Relaxed surfaces of AgBaSF (P4/nmm)

Miller indices refer to the conventional cell with roughly a = 4.3 Å, c = 9.4 Å. A slab's termination, or an adsorbate's site, needn't be the most stable one. Unless it was free, the lattice is the bulk crystal's, which may come from another functional.

A (102) slab (8 Ag, 8 Ba, 8 F and 8 S atoms), relaxed in r2SCAN:
32
Lattice="4.2448 0 0 0 12.6442 0 0 0 26.81" pbc="T T F"
F 1.061 1.232 7.865
Ag 1.061 7.541 8.323
S 1.061 4.948 8.417
Ba 1.061 11.358 8.528
Ba 3.184 2.494 8.832
S 3.184 8.938 8.825
F 3.184 12.526 9.412
Ag 3.184 6.031 9.49
F 1.061 11.121 11.031
Ag 1.061 4.755 11.053
S 1.061 2.123 11.49
Ba 1.061 8.524 11.589
Ba 3.184 12.3 12.108
S 3.184 6.045 12.214
Ag 3.184 3.381 12.608
F 3.184 9.7 12.599
Ag 1.061 1.957 14.202
F 1.061 8.283 14.211
S 1.061 11.938 14.596
Ba 1.061 5.682 14.702
Ba 3.184 9.459 15.221
S 3.184 3.215 15.32
Ag 3.184 0.584 15.757
F 3.184 6.862 15.779
Ag 1.061 11.952 17.32
F 1.061 5.457 17.398
Ba 1.061 2.845 17.978
S 1.061 9.045 17.985
Ba 3.184 6.625 18.282
S 3.184 0.391 18.393
Ag 3.184 10.441 18.487
F 3.184 4.106 18.945

A (101) slab (6 Ag, 6 Ba, 6 F and 6 S atoms), relaxed in r2SCAN:
24
Lattice="4.2448 0 0 0 10.287 0 0 0 26.8282" pbc="T T F"
S 1.061 6.642 8.069
F 1.061 2.843 8.57
Ag 3.184 7.687 8.792
Ba 3.184 4.31 9.071
Ba 1.061 0.621 9.919
F 3.184 1.999 10.421
Ag 1.061 7.131 10.645
S 3.184 8.837 11.242
S 1.061 4.776 11.791
F 1.061 1.196 12.404
Ag 3.184 6.35 12.449
Ba 3.184 2.617 13.064
Ba 1.061 9.2 13.765
F 3.184 0.333 14.424
Ag 1.061 5.467 14.379
S 3.184 7.04 15.037
S 1.061 2.979 15.587
Ag 3.184 4.686 16.183
F 1.061 9.817 16.407
Ba 3.184 0.909 16.909
Ba 1.061 7.507 17.757
Ag 1.061 4.13 18.036
F 3.184 8.974 18.258
S 3.184 5.174 18.759

A (103) slab (10 Ag, 10 Ba, 10 F and 10 S atoms), relaxed in r2SCAN:
40
Lattice="4.2448 0 0 0 15.8103 0 0 0 27.121" pbc="T T F"
F 1.061 3.515 7.822
Ba 1.061 0.893 8.014
S 3.184 14.407 8.031
Ag 3.184 12.052 8.301
Ba 3.184 4.531 8.993
S 1.061 6.998 9.041
F 3.184 1.905 9.126
Ag 1.061 9.521 9.364
S 3.184 10.69 10.292
Ag 3.184 7.815 10.357
F 1.061 0.302 10.498
Ba 1.061 13.517 10.484
S 1.061 3.702 11.592
Ag 1.061 6.335 11.623
Ba 3.184 1.199 11.733
F 3.184 14.351 11.759
Ag 3.184 4.707 12.908
Ba 1.061 9.945 12.889
S 3.184 7.404 13.008
F 1.061 12.593 12.971
S 1.061 0.284 14.113
F 3.184 10.906 14.149
Ag 1.061 2.981 14.213
Ba 3.184 13.553 14.232
Ba 1.061 6.49 15.388
F 1.061 9.147 15.362
Ag 3.184 1.354 15.498
S 3.184 3.986 15.529
F 3.184 7.387 16.623
Ba 3.184 9.981 16.637
S 1.061 12.808 16.829
Ag 1.061 15.684 16.764
Ag 3.184 13.978 17.757
F 1.061 5.784 17.995
S 3.184 0.691 18.08
Ba 1.061 3.157 18.128
Ag 1.061 11.446 18.82
Ba 3.184 6.795 19.107
S 1.061 9.092 19.09
F 3.184 4.173 19.299

A (112) slab (10 Ag, 10 Ba, 10 F and 10 S atoms), relaxed in r2SCAN:
40
Lattice="6.003 0 0 0 11.1284 0 0 0 26.7572" pbc="T T F"
S 3.001 8.375 7.976
Ba 0 2.892 8.092
F 1.375 0.839 8.282
F 4.628 0.839 8.282
S 3.001 4.096 8.643
Ag 1.588 6.4 8.607
Ag 4.415 6.4 8.607
Ba 0 9.773 8.614
Ba 3.001 1.144 10.241
S 0 6.772 10.534
F 1.457 10.22 10.782
F 4.546 10.22 10.782
Ag 1.569 4.599 10.922
Ag 4.434 4.599 10.922
S 0 2.476 11.215
Ba 3.001 8.167 11.288
Ba 0 10.731 12.904
S 3.001 5.26 13.086
Ag 1.526 3.033 13.379
Ag 4.477 3.033 13.379
F 1.471 8.597 13.379
F 4.532 8.597 13.379
S 3.001 0.806 13.672
Ba 0 6.463 13.853
S 0 3.59 15.542
Ba 3.001 9.027 15.469
Ag 1.569 1.467 15.835
Ag 4.434 1.467 15.835
F 1.457 6.974 15.975
F 4.546 6.974 15.975
S 0 10.422 16.223
Ba 3.001 4.922 16.516
S 3.001 1.97 18.114
Ba 0 7.421 18.143
Ag 1.588 10.794 18.15
Ag 4.415 10.794 18.15
F 1.375 5.227 18.475
F 4.628 5.227 18.475
Ba 0 3.174 18.665
S 3.001 8.82 18.781

A (102) slab (32 Ag, 32 Ba, 32 F and 32 S atoms), relaxed in r2SCAN:
128
Lattice="12.6442 0 0 0 16.979 0 0 0 26.81" pbc="T T F"
F 1.179 3.187 7.824
F 1.249 7.442 7.836
F 1.179 11.677 7.824
F 1.249 15.932 7.836
S 4.852 3.193 8.275
S 4.852 11.683 8.275
Ag 6.859 1.831 8.381
Ag 6.832 4.602 8.412
S 4.876 7.44 8.39
Ag 7.411 7.449 8.395
Ag 6.859 10.321 8.381
Ag 6.832 13.092 8.412
S 4.876 15.929 8.39
Ag 7.411 15.939 8.395
Ba 11.303 3.187 8.497
Ba 11.382 7.445 8.513
Ba 11.303 11.676 8.497
Ba 11.382 15.935 8.513
Ba 2.413 1.091 8.836
Ba 2.416 5.295 8.813
Ba 2.413 9.581 8.836
Ba 2.416 13.784 8.813
S 9.031 0.968 8.874
S 9.03 5.421 8.899
S 9.031 9.457 8.874
S 9.03 13.911 8.899
F 12.508 1.09 9.403
F 12.507 5.296 9.36
F 12.508 9.58 9.403
F 12.507 13.786 9.36
Ag 5.401 0.353 10.326
Ag 5.401 8.843 10.326
Ag 5.361 6.081 10.359
Ag 5.361 14.571 10.359
Ag 4.846 3.208 10.888
Ag 4.846 11.698 10.888
F 11.153 3.184 10.998
F 11.169 7.447 11.024
F 11.153 11.674 10.998
F 11.169 15.937 11.024
S 2.214 3.193 11.505
S 2.149 7.442 11.508
S 2.214 11.682 11.505
S 2.149 15.931 11.508
Ba 8.557 3.203 11.574
Ba 8.557 11.692 11.574
Ba 8.614 7.425 11.652
Ba 8.614 15.915 11.652
Ba 12.362 1.072 12.121
Ba 12.363 5.313 12.062
Ba 12.362 9.562 12.121
Ba 12.363 13.803 12.062
S 6.142 1.189 12.407
S 6.107 5.186 12.41
S 6.142 9.679 12.407
S 6.107 13.676 12.41
Ag 3.443 0.977 12.537
Ag 3.443 9.467 12.537
F 9.747 1.084 12.601
F 9.736 5.298 12.62
Ag 3.397 5.414 12.566
F 9.747 9.573 12.601
F 9.736 13.788 12.62
Ag 3.397 13.903 12.566
F 8.303 3.204 14.232
F 8.303 11.694 14.232
Ag 1.998 3.089 14.287
F 8.292 7.419 14.251
Ag 1.951 7.526 14.316
Ag 1.998 11.579 14.287
F 8.292 15.909 14.251
Ag 1.951 16.015 14.316
S 11.932 3.317 14.443
S 11.896 7.314 14.446
S 11.932 11.806 14.443
S 11.896 15.803 14.446
Ba 5.676 7.431 14.731
Ba 5.676 15.92 14.731
Ba 5.676 3.189 14.791
Ba 5.676 11.679 14.791
Ba 9.425 1.078 15.2
Ba 9.425 9.567 15.2
S 3.245 1.061 15.345
S 3.181 5.31 15.347
Ba 9.482 5.3 15.279
S 3.245 9.551 15.345
S 3.181 13.8 15.347
Ba 9.482 13.79 15.279
F 6.87 1.056 15.829
F 6.87 9.545 15.829
F 6.886 5.319 15.855
F 6.886 13.808 15.855
Ag 0.548 5.295 15.965
Ag 0.548 13.784 15.965
Ag 0.033 2.422 16.493
Ag 12.637 8.15 16.526
Ag 0.033 10.911 16.493
Ag 12.637 16.639 16.526
F 5.531 7.413 17.449
F 5.531 15.902 17.449
F 5.532 3.207 17.493
F 5.532 11.696 17.493
S 9.008 3.081 17.953
Ba 2.978 3.208 18.04
Ba 2.982 7.412 18.016
S 9.008 7.535 17.978
S 9.008 11.571 17.953
Ba 2.978 11.698 18.04
Ba 2.982 15.901 18.016
S 9.008 16.025 17.978
Ba 6.657 1.058 18.34
Ba 6.657 9.547 18.34
Ag 11.206 3.9 18.44
Ba 6.736 5.316 18.356
Ag 11.206 12.39 18.44
Ba 6.736 13.806 18.356
S 0.519 1.063 18.462
Ag 10.627 1.054 18.457
Ag 11.18 6.672 18.472
Ag 10.627 9.543 18.457
S 0.519 9.552 18.462
Ag 11.18 15.161 18.472
S 0.543 5.31 18.578
S 0.543 13.799 18.578
F 4.145 1.06 19.017
F 4.215 5.316 19.028
F 4.145 9.55 19.017
F 4.215 13.805 19.028
